Relaxed structures from a DFT study of Sn on Bi's site in free-standing monolayer BiOCl

They can include metastable forms and reference structures, such as a clean host or a free molecule. Learned potentials proposed many of the starting structures, and made any amorphous part.

A slab (Bi49Cl50O50Sn, charge +1), relaxed in rev-vdW-DF2:
150
Lattice="19.3842 0 0 0 19.3842 0 0 0 21" pbc="T T F"
Cl 0 0 7.805
Cl 11.637 0.009 7.835
Cl 15.512 0.008 7.823
Cl 15.535 3.849 7.841
Cl 3.882 3.882 7.812
Cl 7.776 3.877 7.821
Cl 11.659 3.869 7.847
Cl 19.376 3.87 7.823
Cl 11.647 7.738 7.835
Cl 15.518 7.725 7.846
Cl 19.375 7.745 7.834
Cl 3.874 7.775 7.821
Cl 7.762 7.763 7.831
Cl 0.01 11.638 7.834
Cl 7.737 11.647 7.835
Cl 11.621 11.621 7.83
Cl 15.51 11.609 7.82
Cl 3.866 11.659 7.847
Cl 0.008 15.514 7.823
Cl 3.849 15.535 7.841
Cl 7.725 15.517 7.848
Cl 11.609 15.508 7.82
Cl 15.502 15.502 7.811
Cl 3.873 19.376 7.823
Cl 7.747 19.376 7.835
Bi 9.703 1.936 9.221
Bi 13.577 1.917 9.234
Bi 1.956 1.958 9.153
Bi 5.841 1.953 9.2
Bi 17.42 1.965 9.186
Bi 1.954 5.842 9.199
Bi 5.825 5.824 9.204
Bi 9.698 5.814 9.217
Bi 13.563 5.82 9.219
Bi 17.467 5.811 9.232
Bi 1.937 9.703 9.221
Bi 5.815 9.699 9.217
Bi 9.692 9.693 9.218
Bi 13.568 9.686 9.216
Bi 17.447 9.684 9.22
Bi 17.431 13.544 9.199
Bi 1.917 13.576 9.233
Bi 5.82 13.566 9.22
Bi 9.686 13.57 9.217
Bi 13.56 13.562 9.203
Bi 1.964 17.421 9.185
Bi 9.683 17.448 9.221
Bi 13.544 17.432 9.201
Bi 17.429 17.429 9.153
Bi 5.808 17.468 9.233
O 1.892 0.028 10.474
O 5.809 0.017 10.51
O 9.692 0 10.506
O 0.028 1.891 10.476
O 3.88 1.94 10.464
O 7.76 1.937 10.497
O 11.64 1.934 10.509
O 15.542 1.913 10.519
O 17.471 3.842 10.519
O 1.939 3.88 10.465
O 5.836 3.88 10.471
O 9.7 3.876 10.503
O 13.591 3.868 10.516
O 0.016 5.808 10.509
O 3.88 5.836 10.471
O 7.76 5.821 10.494
O 11.64 5.806 10.505
O 15.517 5.793 10.516
O 13.578 7.745 10.505
O 17.45 7.745 10.508
O 1.937 7.76 10.496
O 5.821 7.76 10.494
O 9.698 7.753 10.501
O 0 9.692 10.506
O 3.875 9.7 10.503
O 7.752 9.699 10.5
O 11.631 9.686 10.5
O 15.509 9.685 10.502
O 1.933 11.64 10.508
O 5.805 11.641 10.506
O 9.685 11.631 10.5
O 13.563 11.624 10.493
O 17.448 11.624 10.496
O 15.505 13.548 10.47
O 3.866 13.593 10.516
O 7.744 13.579 10.506
O 11.624 13.563 10.493
O 19.367 13.576 10.51
O 1.911 15.544 10.519
O 5.793 15.517 10.517
O 9.685 15.509 10.503
O 13.548 15.504 10.471
O 17.445 15.505 10.464
O 11.624 17.448 10.497
O 15.504 17.445 10.465
O 3.841 17.471 10.519
O 7.745 17.45 10.509
O 19.355 17.494 10.473
O 13.576 19.367 10.51
O 17.492 19.357 10.477
Sn 0.001 0 11.437
Bi 7.755 0.006 11.79
Bi 3.874 0.068 11.772
Bi 0.065 3.877 11.771
Bi 3.881 3.882 11.774
Bi 7.753 3.884 11.771
Bi 11.623 3.871 11.795
Bi 15.484 3.903 11.76
Bi 0.006 7.756 11.789
Bi 3.885 7.754 11.771
Bi 7.756 7.756 11.78
Bi 11.63 7.754 11.784
Bi 15.512 7.764 11.794
Bi 3.872 11.625 11.794
Bi 7.754 11.631 11.784
Bi 11.628 11.629 11.78
Bi 15.499 11.633 11.771
Bi 19.378 11.629 11.79
Bi 3.901 15.487 11.761
Bi 7.762 15.514 11.795
Bi 11.633 15.5 11.771
Bi 15.506 15.505 11.776
Bi 19.322 15.509 11.771
Bi 15.511 19.32 11.772
Bi 11.63 19.378 11.791
Cl 2.08 2.077 13.139
Cl 17.3 17.302 13.142
Cl 18.105 1.278 13.195
Cl 5.798 1.942 13.155
Cl 9.699 1.94 13.172
Cl 13.603 1.909 13.176
Cl 1.943 5.797 13.154
Cl 5.818 5.819 13.159
Cl 9.702 5.81 13.166
Cl 13.599 5.785 13.172
Cl 17.474 5.777 13.175
Cl 1.939 9.699 13.171
Cl 5.807 9.702 13.167
Cl 9.691 9.692 13.166
Cl 13.576 9.681 13.166
Cl 17.445 9.684 13.171
Cl 1.907 13.605 13.176
Cl 5.784 13.599 13.172
Cl 9.681 13.574 13.167
Cl 13.564 13.563 13.159
Cl 17.438 13.584 13.154
Cl 9.685 17.444 13.172
Cl 13.584 17.439 13.154
Cl 5.78 17.473 13.176
Cl 1.287 18.095 13.187

A slab (Bi49Cl50O50Sn, net moment 1 μB), relaxed in rev-vdW-DF2:
150
Lattice="19.3842 0 0 0 19.3842 0 0 0 21" pbc="T T F"
Cl 0 -0.001 7.8
Cl 3.882 0.001 7.82
Cl 7.758 0 7.838
Cl 11.626 0.001 7.838
Cl 15.504 -0.001 7.82
Cl -0.001 3.88 7.819
Cl 3.876 3.876 7.828
Cl 7.756 3.879 7.843
Cl 11.628 3.878 7.843
Cl 15.508 3.876 7.828
Cl 0 7.758 7.839
Cl 3.877 7.756 7.843
Cl 7.753 7.754 7.847
Cl 11.631 7.754 7.848
Cl 15.506 7.757 7.843
Cl 0.002 11.627 7.838
Cl 3.879 11.628 7.843
Cl 7.753 11.63 7.848
Cl 11.63 11.629 7.847
Cl 15.507 11.628 7.843
Cl 0.001 15.504 7.82
Cl 3.877 15.509 7.828
Cl 7.757 15.506 7.843
Cl 11.628 15.506 7.843
Cl 15.506 15.507 7.828
Bi 5.82 1.935 9.236
Bi 9.694 1.937 9.242
Bi 13.565 1.935 9.238
Bi 1.949 1.95 9.196
Bi 17.434 1.95 9.197
Bi 1.936 5.821 9.236
Bi 5.814 5.814 9.241
Bi 9.693 5.813 9.242
Bi 13.572 5.813 9.242
Bi 17.452 5.82 9.237
Bi 1.936 9.694 9.242
Bi 5.813 9.693 9.242
Bi 9.693 9.692 9.244
Bi 13.571 9.692 9.242
Bi 17.446 9.693 9.242
Bi 1.935 13.565 9.237
Bi 5.813 13.571 9.242
Bi 9.692 13.571 9.242
Bi 13.572 13.572 9.242
Bi 17.45 13.567 9.237
Bi 1.95 17.435 9.196
Bi 9.692 17.447 9.242
Bi 13.565 17.449 9.237
Bi 17.436 17.437 9.197
Bi 5.819 17.451 9.237
O 1.913 0 10.48
O 5.812 0 10.517
O 9.692 0 10.523
O 13.572 0 10.518
O 17.471 0 10.48
O 0 1.913 10.48
O 3.867 1.932 10.497
O 7.752 1.937 10.52
O 11.631 1.937 10.52
O 15.517 1.932 10.498
O 1.933 3.867 10.497
O 5.812 3.872 10.517
O 9.692 3.876 10.524
O 13.573 3.871 10.518
O 17.452 3.867 10.498
O 0 5.812 10.517
O 3.871 5.812 10.517
O 7.751 5.813 10.522
O 11.633 5.813 10.523
O 15.513 5.812 10.518
O 1.937 7.753 10.52
O 5.813 7.751 10.522
O 9.692 7.752 10.525
O 13.572 7.751 10.523
O 17.447 7.753 10.52
O 0 9.693 10.523
O 3.876 9.693 10.524
O 7.752 9.692 10.525
O 11.632 9.692 10.524
O 15.509 9.692 10.524
O 1.937 11.632 10.52
O 5.813 11.633 10.522
O 9.692 11.632 10.525
O 13.571 11.633 10.523
O 17.447 11.632 10.52
O 0 13.573 10.517
O 3.871 13.573 10.517
O 7.751 13.571 10.522
O 11.633 13.571 10.523
O 15.512 13.572 10.517
O 1.932 15.518 10.498
O 5.812 15.513 10.517
O 9.693 15.509 10.523
O 13.572 15.513 10.517
O 17.452 15.517 10.498
O 7.753 17.447 10.52
O 11.632 17.447 10.52
O 0 17.471 10.48
O 3.867 17.452 10.497
O 15.517 17.452 10.498
Sn 0 0.002 11.573
Bi 3.844 0.001 11.788
Bi 7.747 0.001 11.8
Bi 11.637 -0.001 11.802
Bi 15.539 0 11.79
Bi 0.002 3.846 11.789
Bi 3.867 3.866 11.792
Bi 7.751 3.876 11.801
Bi 11.635 3.876 11.802
Bi 15.52 3.866 11.793
Bi 0 7.748 11.801
Bi 3.876 7.75 11.801
Bi 7.753 7.753 11.803
Bi 11.631 7.753 11.803
Bi 15.509 7.75 11.802
Bi -0.001 11.637 11.801
Bi 3.876 11.634 11.801
Bi 7.753 11.632 11.803
Bi 11.632 11.632 11.803
Bi 15.508 11.634 11.802
Bi 0.004 15.54 11.79
Bi 3.869 15.519 11.793
Bi 7.751 15.509 11.802
Bi 11.635 15.508 11.802
Bi 15.522 15.519 11.793
Cl 1.92 1.919 13.154
Cl 5.796 1.933 13.188
Cl 9.692 1.939 13.197
Cl 13.588 1.933 13.188
Cl 17.466 1.916 13.154
Cl 1.932 5.795 13.187
Cl 5.805 5.806 13.194
Cl 9.692 5.813 13.198
Cl 13.578 5.805 13.195
Cl 17.451 5.795 13.187
Cl 1.939 9.692 13.197
Cl 5.812 9.692 13.198
Cl 9.691 9.692 13.2
Cl 13.572 9.692 13.199
Cl 17.446 9.692 13.197
Cl 1.932 13.589 13.188
Cl 5.805 13.579 13.194
Cl 9.692 13.571 13.198
Cl 13.575 13.576 13.195
Cl 17.448 13.587 13.188
Cl 5.795 17.448 13.187
Cl 9.692 17.445 13.197
Cl 1.92 17.462 13.155
Cl 13.586 17.453 13.188
Cl 17.461 17.463 13.155

A slab (Bi49Cl50O50Sn, charge -1), relaxed in rev-vdW-DF2:
150
Lattice="19.3842 0 0 0 19.3842 0 0 0 21" pbc="T T F"
Cl 3.886 -0.001 7.807
Cl 7.754 0.001 7.803
Cl 11.629 0 7.803
Cl -0.001 3.881 7.807
Cl 3.882 3.882 7.809
Cl 7.756 3.875 7.793
Cl 11.626 3.873 7.793
Cl 15.5 3.881 7.808
Cl -0.001 7.753 7.802
Cl 3.872 7.756 7.792
Cl 7.754 7.755 7.785
Cl 11.629 7.755 7.785
Cl 15.51 7.758 7.792
Cl 0 11.63 7.801
Cl 3.874 11.626 7.793
Cl 7.756 11.628 7.785
Cl 11.629 11.628 7.785
Cl 15.51 11.626 7.793
Cl -0.001 15.497 7.805
Cl 3.886 15.5 7.808
Cl 7.76 15.51 7.793
Cl 11.627 15.511 7.794
Cl 15.499 15.5 7.808
Cl 0 19.38 7.821
Cl 15.499 19.382 7.807
Bi 1.923 1.925 9.249
Bi 5.805 1.937 9.218
Bi 9.694 1.934 9.206
Bi 13.582 1.938 9.219
Bi 17.464 1.924 9.25
Bi 1.94 5.807 9.217
Bi 5.812 5.81 9.204
Bi 9.694 5.814 9.197
Bi 13.576 5.811 9.205
Bi 17.448 5.806 9.218
Bi 1.935 9.694 9.205
Bi 5.816 9.693 9.197
Bi 9.693 9.693 9.192
Bi 13.569 9.693 9.197
Bi 17.448 9.694 9.205
Bi 1.939 13.582 9.217
Bi 5.81 13.575 9.204
Bi 9.693 13.571 9.198
Bi 13.576 13.575 9.204
Bi 17.449 13.583 9.218
Bi 5.804 17.447 9.219
Bi 9.693 17.449 9.207
Bi 13.582 17.447 9.219
Bi 1.922 17.466 9.248
Bi 17.463 17.464 9.248
O 1.96 -0.002 10.505
O 5.806 0 10.499
O 9.692 0 10.488
O 13.578 0 10.499
O 17.425 0 10.506
O 3.883 1.948 10.509
O 7.755 1.935 10.488
O 11.629 1.935 10.487
O 15.5 1.948 10.509
O 0 1.96 10.507
O 1.948 3.885 10.508
O 5.828 3.881 10.481
O 9.692 3.877 10.477
O 13.556 3.882 10.482
O 17.437 3.885 10.509
O -0.001 5.807 10.498
O 3.881 5.828 10.48
O 7.757 5.82 10.477
O 11.627 5.82 10.478
O 15.502 5.829 10.481
O 1.935 7.755 10.486
O 5.82 7.758 10.477
O 9.692 7.756 10.471
O 13.564 7.758 10.478
O 17.449 7.755 10.486
O 0 9.693 10.487
O 3.877 9.692 10.476
O 7.756 9.692 10.471
O 11.627 9.692 10.471
O 15.507 9.692 10.476
O 1.936 11.629 10.486
O 5.82 11.626 10.478
O 9.692 11.628 10.472
O 13.564 11.626 10.478
O 17.449 11.629 10.487
O 0 13.577 10.497
O 3.882 13.556 10.48
O 7.758 13.564 10.478
O 11.626 13.564 10.479
O 15.502 13.556 10.481
O 1.949 15.499 10.509
O 5.829 15.503 10.481
O 9.693 15.507 10.478
O 13.556 15.503 10.482
O 17.437 15.499 10.509
O 0 17.422 10.503
O 3.884 17.436 10.509
O 7.755 17.449 10.488
O 11.629 17.45 10.488
O 15.501 17.436 10.508
Sn 0.001 0 11.847
Bi 3.85 0.002 11.781
Bi 7.75 0 11.769
Bi 11.636 -0.001 11.768
Bi 15.535 0.002 11.781
Bi 0.002 3.854 11.781
Bi 3.876 3.876 11.793
Bi 7.754 3.877 11.759
Bi 11.634 3.879 11.759
Bi 15.512 3.875 11.794
Bi 0.001 7.752 11.767
Bi 3.879 7.755 11.758
Bi 7.756 7.755 11.754
Bi 11.629 7.755 11.755
Bi 15.506 7.754 11.759
Bi 0 11.636 11.766
Bi 3.879 11.633 11.759
Bi 7.756 11.629 11.755
Bi 11.63 11.63 11.755
Bi 15.507 11.633 11.759
Bi 0.003 15.536 11.781
Bi 3.874 15.512 11.793
Bi 7.753 15.506 11.76
Bi 11.633 15.506 11.76
Bi 15.513 15.511 11.794
Cl 9.69 1.941 13.172
Cl 5.842 1.957 13.178
Cl 13.54 1.958 13.178
Cl 2.063 2.063 13.213
Cl 17.321 2.061 13.213
Cl 1.954 5.841 13.177
Cl 5.835 5.837 13.174
Cl 9.691 5.826 13.167
Cl 13.546 5.837 13.175
Cl 17.424 5.841 13.177
Cl 1.94 9.69 13.171
Cl 5.823 9.691 13.167
Cl 9.69 9.691 13.166
Cl 13.559 9.691 13.167
Cl 17.444 9.69 13.171
Cl 1.958 13.538 13.178
Cl 5.837 13.545 13.175
Cl 13.544 13.544 13.175
Cl 17.424 13.538 13.178
Cl 9.691 13.558 13.168
Cl 2.062 17.317 13.215
Cl 17.322 17.319 13.213
Cl 5.843 17.425 13.178
Cl 9.69 17.444 13.172
Cl 13.539 17.428 13.179
